Relaxed surfaces of InSi18As6 (P1)

Miller indices refer to the conventional cell with roughly a = 6.7 Å, b = 8.7 Å, c = 10.2 Å, alpha = 94.8°, beta = 70.9°, gamma = 75.0°. A slab's termination, or an adsorbate's site, needn't be the most stable one. Unless it was free, the lattice is the bulk crystal's, which may come from another functional.

A (120) slab (18 As, 3 In and 54 Si atoms), relaxed in r2SCAN with the first 27 atoms held:
75
Lattice="10.216 0 0 5.0124 12.9499 0 0 0 26.0676" pbc="T T F"
Si 10.229 8.599 10.872
Si 7.326 5.154 11.183
As 2.846 3.848 11.344
Si 10.114 0.601 11.455
Si 10.88 12.353 11.476
Si 8.036 8.835 11.679
As 3.679 8.117 11.977
Si 6.528 3.138 12.118
Si 10.805 4.238 12.105
As 14.389 11.405 12.135
Si 8.735 12.682 12.341
Si 11.627 8.029 12.696
Si 7.207 6.897 12.768
Si 4.392 3.319 13.106
As 10.272 2.207 13.215
As 8.056 10.6 13.327
Si 12.327 11.789 13.254
Si 4.991 7.053 13.627
Si 10.882 6.018 13.651
Si 7.998 2.569 13.869
As 3.48 1.354 14.109
Si 11.626 9.763 14.283
In 5.617 11.074 14.265
Si 8.697 6.307 14.499
Si 4.26 5.082 14.682
Si 7.366 0.528 14.885
Si 9.476 10.034 15.196
As 5.533 12.752 7.301
Si 13.51 8.627 7.383
Si 6.693 3.752 7.574
As 1.011 2.27 7.702
Si 10.919 12.753 7.809
As 12.181 6.628 8.022
Si 6.019 7.788 8.081
Si 8.382 8.524 8.06
Si 9.301 10.954 8.083
Si 13.324 12.43 8.236
Si 5.199 1.975 8.61
Si 9.013 3.14 8.681
Si 7.147 11.707 8.903
As 6.007 5.564 9.204
Si 10.08 7.041 9.167
As 13.139 10.257 9.18
Si 2.826 2.167 9.487
As 6.775 9.439 9.736
Si 8.571 1.178 9.816
Si 10.854 10.645 9.86
In 3.497 6.187 10.135
Si 9.47 4.906 10.204
Si 6.403 1.44 10.555
Si 2.139 0.269 10.684
As 4.996 8.694 15.287
Si 8.041 4.297 15.42
Si 12.232 5.417 15.519
Si 5.182 0.749 15.793
As 0.765 0.17 16.018
Si 8.576 8.078 16.089
Si 13.016 9.145 16.067
Si 5.936 4.545 16.336
As 1.408 3.431 16.621
Si 8.684 0.076 16.786
Si 9.374 11.624 16.91
Si 6.428 8.402 17.15
As 12.398 7.14 17.2
Si 9.378 3.84 17.296
Si 6.896 11.485 17.273
As 5.648 2.446 17.507
Si 13.297 10.788 17.688
Si 10.235 7.999 17.815
Si 8.863 6.037 18.11
As 6.44 6.169 18.138
Si 8.061 1.955 18.282
Si 10.841 10.388 18.527
Si 5.507 10.13 18.569
In 3.234 4.058 18.828

A (1-10) slab (18 As, 3 In and 54 Si atoms), relaxed in r2SCAN with the first 37 atoms held:
75
Lattice="10.216 0 0 -1.4353 12.1569 0 0 0 28.9149" pbc="T T F"
As -0.666 9.052 11.445
In 2.033 3.927 11.531
Si 7.276 8.354 11.713
Si 3.556 0.466 11.913
Si 5.771 1.338 11.877
As 0.589 5.99 12.155
Si 8.742 4.829 12.379
Si 5.806 10.009 12.52
Si 3.67 9.006 12.561
Si -0.024 1.252 13.008
As 2.243 1.952 13.195
Si 7.295 6.512 13.185
As 2.124 10.677 13.33
Si 5.15 5.61 13.39
Si -0.132 9.869 13.611
Si 8.794 2.98 13.826
Si 6.601 2.148 13.947
Si 3.538 7.2 14.088
Si 1.326 6.366 14.374
Si 8.755 11.596 14.505
Si 6.605 10.655 14.646
As 4.907 3.633 14.751
Si -0.055 8.091 15.159
Si 7.975 7.211 15.327
As 6.62 0.27 15.466
As 1.484 4.4 15.72
In 2.746 11.432 15.806
Si 9.425 3.702 15.987
Si 4.27 7.971 16.187
Si 6.485 8.843 16.152
As 2.738 1.339 16.429
Si 0.675 0.178 16.654
Si 5.819 4.354 16.836
Si 7.955 5.357 16.795
Si 0.69 8.758 17.283
Si 9.444 1.86 17.46
As 2.957 9.458 17.47
As 8.814 1.021 7.536
As 8.431 10.887 7.943
Si 5.143 2.565 8.247
Si 6.632 0.778 8.366
Si 6.667 9.583 8.731
As 1.488 3.275 8.937
Si 2.639 9.832 8.878
Si 3.116 1.624 8.955
Si 4.733 10.796 8.967
Si 8.646 6.197 9.173
Si 9.563 2.328 9.443
Si 4.379 6.654 9.441
Si 6.65 7.417 9.605
Si 1.433 11.653 9.822
Si 8.094 4.112 10.166
Si -0.831 11.088 10.174
Si 5.905 3.199 10.397
As 2.803 8.117 10.559
Si 9.406 0.583 10.959
Si 5.777 11.849 10.991
As 4.488 4.962 11.188
As 4.236 6.043 17.532
Si 7.322 0.846 17.711
Si 1.95 5.309 17.857
Si -0.694 10.493 18.122
Si 7.289 9.681 18.224
Si 5.626 2.4 18.259
Si 3.456 1.567 18.639
Si 8.701 6.128 18.942
Si 0.7 7.009 18.885
As 5.754 11.209 19.155
Si -0.063 3.172 19.339
Si 2.378 3.531 19.379
In 5.321 6.569 19.874
As 7.51 7.988 19.949
Si 6.254 3.713 20.031
Si 8.507 4.372 20.544
As 4.204 4.435 21.032

A (12-1) slab (18 As, 3 In and 54 Si atoms), relaxed in r2SCAN with the first 31 atoms held:
75
Lattice="11.632 0 0 5.8154 12.6092 0 0 0 27.0981" pbc="T T F"
Si 12.27 4.882 11.471
Si 13.625 10.147 11.706
As 5.158 5.153 11.906
Si 9.118 2.985 11.977
Si 6.47 10.57 11.976
Si 10.364 8.222 12.246
As 2.094 3.254 12.409
In 5.635 0.914 12.625
Si 7.184 6.155 12.689
Si 14.894 8.417 12.67
Si 10.334 1.158 12.848
Si 8.39 11.451 13.03
Si 11.617 6.439 13.118
As 13.062 11.609 13.534
Si 5.185 9.462 13.581
Si 8.38 4.387 13.725
Si 12.263 2.047 13.869
Si 9.708 9.7 13.953
Si 13.491 7.3 14.236
As 5.03 2.692 14.41
As 6.54 7.679 14.449
Si 15.015 12.58 14.543
Si 10.328 5.272 14.716
Si 1.997 0.331 14.752
As 3.116 5.383 14.832
Si 11.628 10.451 15.091
Si 7.167 3.107 15.325
As 16.148 10.722 15.525
Si 11.644 3.53 15.596
Si 8.475 8.554 15.596
Si 3.906 1.182 15.866
As 11.855 4.313 6.96
As 10.383 6.306 7.44
Si 2.046 4.09 8.61
Si 3.831 2.524 8.808
Si 11.651 2.907 8.924
Si 5.445 7.616 9.099
In 11.813 7.68 9.143
Si 6.63 5.549 9.421
Si 9.03 5.788 9.434
Si 0.631 0.713 9.452
Si 5.654 3.528 9.941
As 13.688 6.034 9.954
Si 14.521 11.725 10.074
Si 10.344 4.117 10.396
Si 6.808 8.754 10.548
Si 2.475 1.651 10.559
As 11.477 9.714 10.716
As 7.308 1.905 10.755
Si 4.07 7.017 10.921
Si 16.654 12.279 11.047
Si 8.556 7.37 11.109
As 9.581 12.381 11.232
As 13.059 8.827 16.03
Si 8.399 1.361 16.266
In 4.919 6.525 16.405
Si 6.59 11.827 16.421
Si 9.614 6.666 16.483
Si 13.513 4.48 16.71
Si 10.923 11.892 16.835
Si 8.315 10.28 17.102
Si 10.348 2.318 17.172
As 6.695 4.599 17.159
Si 11.412 7.834 17.442
Si 3.312 2.711 17.569
Si 6.677 0.796 17.773
As 11.559 0.558 18.267
Si 5.582 2.806 18.288
Si 10.284 10.051 18.292
Si 8.482 5.695 18.369
Si 13.048 6.206 18.409
Si 1.476 2.271 18.916
As 9.667 3.669 19.032
Si 11.923 4.265 18.951
As 6.607 1.596 19.957

A (1-11) slab (18 As, 3 In and 54 Si atoms), relaxed in r2SCAN with the first 30 atoms held:
75
Lattice="10.2462 0 0 4.3891 11.4274 0 0 0 28.3357" pbc="T T F"
Si 4.388 0.338 11.447
Si 5.901 8.273 11.704
Si 5.062 10.49 11.696
As 11.739 9.14 12.097
Si 8.796 5.88 12.353
Si 8.084 8.124 12.52
Si 5.238 4.662 12.665
As 4.244 6.837 12.71
In 11.501 3.441 13.103
As 11.04 5.994 13.128
Si 8.051 2.178 13.371
Si 7.393 4.445 13.573
Si 4.423 0.912 13.738
As 3.768 3.227 13.934
Si 5.112 11.198 13.939
Si 11.627 9.986 14.315
Si 6.603 0.806 14.615
As 10.076 1.861 14.582
Si 8.044 8.799 14.775
Si 7.267 11.02 14.937
Si 4.42 7.422 15.018
As 13.887 9.694 15.107
Si 10.866 6.368 15.46
Si 10.234 8.619 15.64
Si 7.317 5.163 15.825
Si 6.574 7.393 15.982
Si 3.697 3.901 16.239
Si 2.859 6.117 16.231
As 9.536 4.767 16.631
Si 6.593 1.508 16.888
Si 3.449 2.101 7.225
Si 7.413 8.851 7.799
Si 10.804 10.33 8.009
Si 5.17 0.842 8.296
As 12.266 5.72 8.251
As 7.239 11.352 8.359
As 13.112 10.393 8.562
Si 6.649 5.274 8.909
In 3.405 7.843 8.895
Si 9.512 8.683 9.015
Si 3.065 3.663 9.177
Si 10.312 6.472 9.263
As 6.002 7.585 9.426
Si 9.386 2.813 9.462
Si 8.726 5.015 10.13
Si 5.847 1.811 10.333
Si 5.147 4.065 10.365
Si 2.221 0.457 10.579
As 1.363 2.67 10.556
Si 13.059 10.781 10.933
Si 8.092 1.623 11.071
Si 9.521 9.513 11.254
Si 5.875 3.754 17.063
Si 3.003 0.279 17.182
As 2.057 2.461 17.159
As 8.837 1.748 17.628
In 13.754 10.49 17.702
Si 10.187 9.096 17.979
Si 9.555 11.387 18.078
Si 6.679 8.058 18.324
Si 2.83 6.656 18.551
As 5.964 10.518 18.684
Si 9.532 5.606 18.859
Si 5.129 6.437 19.025
As 12.272 8.886 19.164
Si 5.878 4.212 19.399
Si 8.778 7.828 19.422
Si 2.219 2.918 19.49
Si 8.204 3.777 19.593
As 11.687 5.206 19.897
Si 5.524 1.165 20.035
Si 8.957 1.629 20.099
Si 1.05 1.048 20.585
Si 4.299 2.996 20.707
As 7.357 0.244 21.071

A (121) slab (18 As, 3 In and 54 Si atoms), relaxed in r2SCAN with the first 28 atoms held:
75
Lattice="10.2462 0 0 -2.2206 13.7074 0 0 0 26.4894" pbc="T T F"
As 5.687 8.275 11.116
Si 2.204 10.607 11.182
Si 2.945 0.433 11.466
As 5.164 1.282 11.759
Si 1.469 3.981 11.767
Si 3.659 4.862 11.839
Si 0.034 7.554 12.162
Si 2.214 8.438 12.158
Si -1.354 11.066 12.352
Si 0.801 11.994 12.456
Si 9.572 0.999 12.667
Si 1.509 1.826 12.715
Si -0.001 5.352 13.013
Si 8.091 4.392 13.104
Si 6.58 7.895 13.269
Si 8.735 8.907 13.323
In 4.908 11.652 13.511
As 7.421 12.502 13.62
As 7.915 2.174 13.969
Si 4.291 4.961 14.095
Si 6.53 5.756 14.249
Si 2.848 8.417 14.426
As 5.109 9.239 14.618
Si 1.459 12.073 14.73
As 4.466 2.693 14.754
As 3.484 13.314 14.896
Si 2.221 1.938 14.963
Si 0.742 5.471 15.246
As 6.768 5.741 7.332
As 7.687 3.389 7.38
Si 5.829 2.073 7.912
Si 3.836 13.482 7.889
Si 1.865 2.526 8.083
Si 4.575 5.55 8.06
Si 0.734 6.102 8.34
Si 3.503 9.409 8.288
Si 4.003 3.35 8.405
Si 1.699 12.777 8.482
Si -0.754 9.694 8.614
Si 2.909 7.109 8.696
Si 1.467 10.482 8.926
Si 2.188 0.461 9.161
Si 8.796 3.035 9.536
Si 0.716 4.016 9.524
Si -2.01 13.112 9.681
In 7.286 6.693 9.78
As -0.486 7.591 9.805
As 7.967 10.857 10.133
Si 4.265 13.637 10.225
Si 8.726 0.798 10.433
Si 5.048 3.365 10.641
As 7.282 4.266 10.882
As 4.451 11.355 10.94
Si 3.674 7.028 10.956
Si 1.398 9.868 15.532
As 2.961 6.329 15.569
Si -0.789 9.054 15.557
Si -0.06 13.465 15.854
Si 7.965 12.719 15.98
Si 0.721 3.293 16.123
Si 8.81 2.376 16.218
Si -0.858 6.843 16.221
Si 7.252 5.958 16.492
Si 8.222 10.551 16.905
Si 5.962 9.353 17.014
In 5.354 2.553 17.205
Si 4.406 13.057 17.159
Si 8.814 0.308 17.379
Si 1.882 10.646 17.646
As 7.59 3.88 17.658
Si 4.234 10.823 17.848
Si 1.057 12.835 17.793
As 5.923 7.236 17.944
As 5.084 0.398 18.743
As -0.289 11.01 18.79

A (213) slab (24 As, 4 In and 72 Si atoms), relaxed in r2SCAN with the first 37 atoms held:
100
Lattice="13.9562 0 0 4.8401 14.1938 0 0 0 24.9292" pbc="T T F"
As 4.429 4.921 10.602
Si 6.093 0.486 10.659
Si 8.054 11.951 10.749
As 1.375 2.041 11.017
Si 5.438 9.252 10.984
Si 17.798 13.489 10.974
Si 15.083 10.652 11.147
Si 2.751 6.503 11.273
As 12.56 7.731 11.356
Si 9.734 5.131 11.55
Si 11.339 0.912 11.621
Si 7.057 2.338 11.76
Si 13.595 12.366 11.836
Si 9.248 13.627 11.947
In 10.615 9.426 12.01
Si 8.147 6.704 12.266
As 6.622 10.853 12.313
Si 3.855 8.225 12.399
As 12.464 2.799 12.53
Si 5.484 3.922 12.531
As 15.111 5.204 12.531
Si 2.851 1.076 12.588
Si 4.936 12.458 12.787
Si 16.187 9.8 13.05
Si 14.631 14.082 13.059
Si 13.628 6.891 13.339
As 11.964 11.326 13.282
Si 10.749 4.162 13.429
Si 8.133 1.463 13.664
Si 6.537 5.7 13.654
As 8.91 8.446 13.697
Si 3.822 2.863 13.828
Si 10.286 12.908 13.953
As 6.139 14.136 14.036
Si 17.269 11.536 14.23
Si 4.918 7.317 14.301
Si 14.592 8.743 14.44
As 2.42 4.732 7.106
As 4.41 6.341 7.198
Si 7.287 1.809 7.285
As 13.008 7.904 7.622
Si 9.937 4.877 7.819
Si 3.147 8.333 7.781
As 15.883 13.327 7.82
Si 9.297 13.131 7.863
Si 14.437 5.909 8.214
Si 10.642 7.157 8.215
Si 12.513 0.989 8.296
Si 11.596 3.177 8.299
Si 7.723 4.059 8.373
Si 9.01 0.415 8.607
As 5.163 1.22 8.585
Si 6.462 10.622 8.552
Si 8.248 9.014 8.752
Si 7.065 12.897 8.792
Si 6.015 5.81 9.016
Si 4.255 10.039 9.005
In 3.083 3.084 9.184
Si 15.744 7.385 9.409
Si 0.545 0.297 9.543
As 13.161 4.423 9.632
Si 16.67 11.821 9.711
Si 10.258 1.915 9.842
Si 14.003 8.82 9.846
As 9.734 10.613 9.775
As 12.481 13.066 9.855
Si 11.394 6.002 10.117
Si 7.042 7.629 10.284
Si 8.63 3.455 10.444
Si 2.292 4.617 14.583
Si 11.852 5.871 14.592
In 13.442 1.864 14.817
As 9.356 3.025 15.01
Si 15.743 13.122 14.961
Si 13.04 10.286 15.103
Si 6.631 0.335 15.193
Si 10.266 7.446 15.358
As 8.834 11.629 15.414
Si 7.763 4.714 15.513
As 5.933 9.251 15.461
Si 4.87 1.913 15.777
Si 3.295 6.408 15.813
Si 7.272 13.515 16.087
Si 4.104 10.622 16.225
As 14.834 3.664 16.253
Si 13.434 5.638 16.25
Si 14.334 11.799 16.311
Si 5.73 4.011 16.446
As 12.325 0.124 16.533
Si 15.502 8.098 16.46
Si 11.671 9.004 16.541
Si 5.008 12.762 16.556
Si 10.871 11.286 16.699
As 8.95 6.215 16.941
Si 12.324 13.04 16.995
In 6.5 7.282 17.137
Si 3.044 1.325 17.219
As 16.026 10.277 17.522
Si 4.59 5.58 17.642
Si 13.462 7.505 17.605

A (-111) slab (18 As, 3 In and 54 Si atoms), relaxed in r2SCAN with the first 28 atoms held:
75
Lattice="12.2413 0 0 6.0694 12.4889 0 0 0 24.6172" pbc="T T F"
Si 12.767 10.405 10.502
Si 2.403 4.85 10.643
As 16.613 11.625 10.654
Si 6.011 6.013 10.812
As 1.49 0.213 11.017
Si 9.804 7.193 11.126
As 9.256 2.564 11.412
Si 13.385 8.326 11.438
As 5.694 1.668 11.594
Si 4.798 9.518 11.706
Si 12.875 3.76 11.783
Si 8.47 10.726 11.976
As 4.337 4.872 12.083
Si 12.193 11.9 12.217
As 7.878 6.344 12.308
Si 9.794 0.466 12.475
Si 11.59 7.398 12.654
Si 1.203 1.702 12.836
Si 15.224 8.605 12.898
Si 6.63 9.837 13.157
Si 10.313 11.065 13.392
In 8.58 4.076 13.496
Si 12.196 5.246 13.475
Si 3.728 6.516 13.703
Si 13.993 12.212 13.697
Si 11.57 0.872 13.975
As 3.174 2.093 14.126
Si 7.274 7.807 14.115
Si 13.09 4.231 7.255
As 12.276 8.601 7.301
As 14.715 9.415 7.486
Si 4.542 5.202 7.807
As 7.514 11.131 7.757
As 9.932 11.737 7.771
Si 9.462 2.505 8.009
Si 8.672 4.684 8.098
Si 7.885 0.808 8.166
As 11.813 2.386 8.31
Si 12.333 6.349 8.32
As 2.882 3.655 8.646
Si 15.87 7.477 8.576
Si 7.343 9.225 8.915
Si 11.045 9.972 8.976
Si 6.554 4.492 9.098
Si 14.606 11.215 9.272
Si 10.363 5.657 9.434
In 3.733 1.07 9.795
Si 14.016 6.849 9.821
Si 7.278 2.286 9.924
Si 5.454 8.147 9.906
Si 11.11 3.58 10.245
Si 9.211 9.229 10.25
Si 10.894 9.019 14.345
Si 14.573 10.136 14.591
Si 6.035 11.32 14.827
As 6.517 3.064 14.956
As 14.08 5.607 14.999
As 10.592 4.494 15.199
Si 9.827 12.487 15.2
Si 5.437 7.032 15.347
Si 7.322 0.881 15.684
As 9.02 8.195 15.717
Si 11.202 2.204 15.868
Si 2.392 3.383 15.927
As 12.574 9.728 15.948
Si 16.372 10.685 16.02
Si 5.806 4.852 16.329
Si 7.764 12.159 16.346
Si 9.574 0.554 16.354
Si 7.437 9.857 16.534
Si 11.68 12.07 16.741
Si 4.517 3.09 16.952
Si 5.322 8.803 17.119
Si 13.143 1.92 17.225
In 14.421 7.721 17.206
